Relaxed structures: Fm-3m Pt(111) on P6/mmm ThNi2(0001)

9 cells of Pt(111) on 4 of ThNi2(0001), with [1-10] along [11-20]; the film is strained by −2.6% and −2.6% in the plane and +3.7% along its normal. The learned potential PET-MAD placed the film on the substrate, for up to three pairs of terminations. DFT then relaxed up to 6 Å on each side of the interface, with the rest of the substrate held and the rest of the film rigid, and the same atoms of each slab alone.

The interface (Ni32Pt54Th16), relaxed in r2SCAN+rVV10:
102
Lattice="8.1315 0 0 -4.0658 7.0421 0 0 0 40.32" pbc="T T F"
Ni 2.038 1.166 6.597
Ni 6.104 1.166 6.597
Ni 0.006 2.34 6.595
Ni 4.071 2.34 6.595
Ni 0.005 4.687 6.597
Ni 4.071 4.687 6.597
Ni -2.027 5.862 6.595
Ni 2.039 5.862 6.595
Th -2.025 3.519 8.287
Th 2.041 3.519 8.287
Th -4.058 7.04 8.287
Th 0.008 7.04 8.287
Ni 2.037 1.17 10.255
Ni 6.102 1.17 10.255
Ni 0.003 2.343 10.255
Ni 4.069 2.343 10.255
Ni 0.004 4.691 10.255
Ni 4.07 4.691 10.255
Ni -2.03 5.864 10.255
Ni 2.036 5.864 10.255
Th 0 0 12.064
Th 4.066 0 12.064
Th -2.033 3.521 12.064
Th 2.033 3.521 12.064
Ni 2.033 1.174 13.943
Ni 6.099 1.174 13.943
Ni 0 2.347 13.943
Ni 4.066 2.347 13.943
Ni 0 4.695 13.943
Ni 4.066 4.695 13.943
Ni -2.033 5.868 13.943
Ni 2.033 5.868 13.943
Th -0.004 0.007 15.79
Th 4.062 0 15.796
Th -2.035 3.525 15.819
Th 2.026 3.524 15.801
Ni 2.026 1.181 17.595
Ni 2.013 5.877 17.596
Ni 6.102 1.197 17.663
Ni -0.003 2.358 17.716
Ni 4.062 2.366 17.681
Ni -0.009 4.683 17.716
Ni 4.063 4.712 17.672
Ni -2.027 5.867 17.664
Th 4.068 0.024 19.545
Th 4.062 7.04 19.536
Th 2.05 3.536 19.584
Th 6.025 3.534 19.657
Pt 2.398 1.186 21.726
Pt 2.41 5.866 21.734
Pt 5.141 1.195 21.908
Pt 3.787 3.527 21.901
Pt -2.985 5.857 21.888
Pt -0.3 1.201 22.012
Pt -0.299 5.848 22.02
Pt 1.045 3.527 22.141
Pt -1.639 3.529 22.325
Pt 3.792 5.092 24.331
Pt 1.098 0.386 24.353
Pt 3.79 0.401 24.369
Pt 6.508 0.383 24.37
Pt 2.461 2.727 24.394
Pt 1.099 5.098 24.433
Pt 5.13 2.728 24.505
Pt -1.631 5.113 24.527
Pt -0.246 2.717 24.554
Pt 3.853 6.628 26.744
Pt 1.154 1.926 26.793
Pt 3.847 1.931 26.787
Pt 6.564 1.922 26.823
Pt -0.201 4.289 26.834
Pt 2.505 4.286 26.763
Pt 5.199 4.287 26.826
Pt -1.568 6.641 26.792
Pt 1.147 6.635 26.763
Pt -0.116 1.105 29.129
Pt 2.594 1.105 29.129
Pt 5.305 1.105 29.129
Pt -1.472 3.452 29.129
Pt 1.239 3.452 29.129
Pt 3.95 3.452 29.129
Pt -2.827 5.799 29.129
Pt -0.116 5.799 29.129
Pt 2.594 5.799 29.129
Pt 1.239 0.32 31.468
Pt 3.949 0.32 31.468
Pt 6.66 0.32 31.468
Pt -0.116 2.667 31.468
Pt 2.594 2.667 31.468
Pt 5.305 2.667 31.468
Pt -1.472 5.014 31.468
Pt 1.239 5.014 31.468
Pt 3.949 5.014 31.468
Pt 1.237 1.888 33.85
Pt 3.948 1.888 33.85
Pt 6.658 1.888 33.85
Pt -0.118 4.235 33.85
Pt 2.592 4.235 33.85
Pt 5.303 4.235 33.85
Pt -1.473 6.582 33.85
Pt 1.237 6.582 33.85
Pt 3.948 6.582 33.85

The strained slab of Fm-3m Pt(111) alone (Pt54), relaxed in r2SCAN+rVV10:
54
Lattice="8.1315 0 0 -4.0658 7.0421 0 0 0 25.6" pbc="T T F"
Pt 1.64 1.68 6.896
Pt 4.351 1.68 6.896
Pt 7.061 1.68 6.896
Pt 0.285 4.028 6.896
Pt 2.996 4.028 6.896
Pt 5.706 4.028 6.896
Pt -1.07 6.375 6.896
Pt 1.64 6.375 6.896
Pt 4.351 6.375 6.896
Pt 0.558 0.741 9.276
Pt 3.268 0.741 9.276
Pt 5.979 0.741 9.276
Pt -0.797 3.088 9.276
Pt 1.913 3.088 9.276
Pt 4.624 3.088 9.276
Pt -2.153 5.436 9.276
Pt 0.558 5.436 9.276
Pt 3.268 5.436 9.276
Pt 0.902 2.107 11.625
Pt 3.612 2.107 11.625
Pt 6.323 2.107 11.625
Pt -0.453 4.455 11.625
Pt 2.257 4.455 11.625
Pt 4.968 4.455 11.625
Pt -1.808 6.802 11.625
Pt 0.902 6.802 11.625
Pt 3.612 6.802 11.625
Pt -0.262 1.214 13.964
Pt 2.449 1.214 13.964
Pt 5.159 1.214 13.964
Pt -1.617 3.562 13.964
Pt 1.093 3.562 13.964
Pt 3.804 3.562 13.964
Pt -2.972 5.909 13.964
Pt -0.262 5.909 13.964
Pt 2.449 5.909 13.964
Pt 1.093 0.429 16.303
Pt 3.804 0.429 16.303
Pt 6.514 0.429 16.303
Pt -0.262 2.776 16.303
Pt 2.448 2.776 16.303
Pt 5.159 2.776 16.303
Pt -1.617 5.124 16.303
Pt 1.093 5.124 16.303
Pt 3.804 5.124 16.303
Pt 1.091 1.997 18.684
Pt 3.802 1.997 18.684
Pt 6.512 1.997 18.684
Pt -0.264 4.344 18.684
Pt 2.447 4.344 18.684
Pt 5.157 4.344 18.684
Pt -1.619 6.692 18.684
Pt 1.091 6.692 18.684
Pt 3.802 6.692 18.684

The interface (Ni32Pt54Th16), relaxed in r2SCAN+rVV10:
102
Lattice="8.1315 0 0 -4.0658 7.0421 0 0 0 40.32" pbc="T T F"
Th -2.027 3.518 6.778
Th 2.039 3.518 6.778
Th -4.06 7.039 6.778
Th 0.006 7.039 6.778
Ni 2.042 1.171 8.317
Ni 6.108 1.171 8.317
Ni 0.008 2.344 8.327
Ni 4.074 2.344 8.327
Ni 0.009 4.692 8.317
Ni 4.075 4.692 8.317
Ni -2.025 5.865 8.327
Ni 2.041 5.865 8.327
Th 2.025 3.518 10.343
Th 6.091 3.518 10.343
Th -0.007 7.039 10.343
Th 4.058 7.039 10.343
Ni 2.033 1.174 12.147
Ni 6.099 1.174 12.147
Ni 0 2.347 12.147
Ni 4.066 2.347 12.147
Ni 0 4.695 12.147
Ni 4.066 4.695 12.147
Ni -2.033 5.868 12.147
Ni 2.033 5.868 12.147
Th 0 0 14.026
Th 4.066 0 14.026
Th -2.033 3.521 14.026
Th 2.033 3.521 14.026
Ni 2.036 1.193 15.814
Ni 0.016 4.684 15.809
Ni 4.049 4.68 15.814
Ni -2.043 5.873 15.75
Ni -0.007 2.348 15.901
Ni 4.062 2.348 15.909
Ni 2.027 5.872 15.901
Ni 6.097 1.173 15.96
Th -2.04 3.64 17.794
Th -3.976 6.986 17.793
Th -0.11 6.983 17.793
Th 2.024 3.522 17.886
Ni 6.087 1.175 19.204
Ni -0.016 2.345 19.368
Ni 4.065 2.342 19.373
Ni 2.022 5.875 19.367
Ni 2.026 1.242 19.708
Ni 0.032 4.67 19.703
Ni 3.998 4.658 19.707
Ni -2.053 5.874 19.893
Pt 4.267 0.127 20.614
Pt 7.906 0.124 20.609
Pt 6.084 3.274 20.614
Pt 0.603 2.71 21.735
Pt 2.015 5.155 21.734
Pt 3.44 2.702 21.756
Pt 2.014 0.403 22.112
Pt -0.686 5.085 22.111
Pt 4.717 5.086 22.112
Pt -0.707 1.937 23.934
Pt 2.028 6.675 23.934
Pt 4.774 1.931 23.954
Pt 2.029 1.97 24.229
Pt 0.707 4.279 24.214
Pt 3.368 4.289 24.228
Pt -2.031 4.246 24.274
Pt -3.444 6.676 24.296
Pt -0.633 6.667 24.275
Pt 6.114 1.157 26.306
Pt 3.423 1.161 26.538
Pt -0.662 3.488 26.527
Pt 2.05 3.503 26.536
Pt 4.765 3.486 26.537
Pt 0.707 5.86 26.527
Pt 0.678 1.164 26.56
Pt -2.017 5.851 26.584
Pt 3.39 5.861 26.559
Pt 2.081 0.354 28.868
Pt 4.792 0.354 28.868
Pt 7.502 0.354 28.868
Pt 0.726 2.701 28.868
Pt 3.437 2.701 28.868
Pt 6.147 2.701 28.868
Pt -0.629 5.049 28.868
Pt 2.081 5.049 28.868
Pt 4.792 5.049 28.868
Pt -0.629 1.916 31.207
Pt 2.081 1.916 31.207
Pt 4.792 1.916 31.207
Pt -1.984 4.264 31.207
Pt 0.726 4.264 31.207
Pt 3.436 4.264 31.207
Pt -3.34 6.611 31.207
Pt -0.629 6.611 31.207
Pt 2.081 6.611 31.207
Pt 0.724 1.137 33.589
Pt 3.435 1.137 33.589
Pt 6.145 1.137 33.589
Pt -0.631 3.484 33.589
Pt 2.079 3.484 33.589
Pt 4.79 3.484 33.589
Pt -1.986 5.832 33.589
Pt 0.724 5.832 33.589
Pt 3.435 5.832 33.589
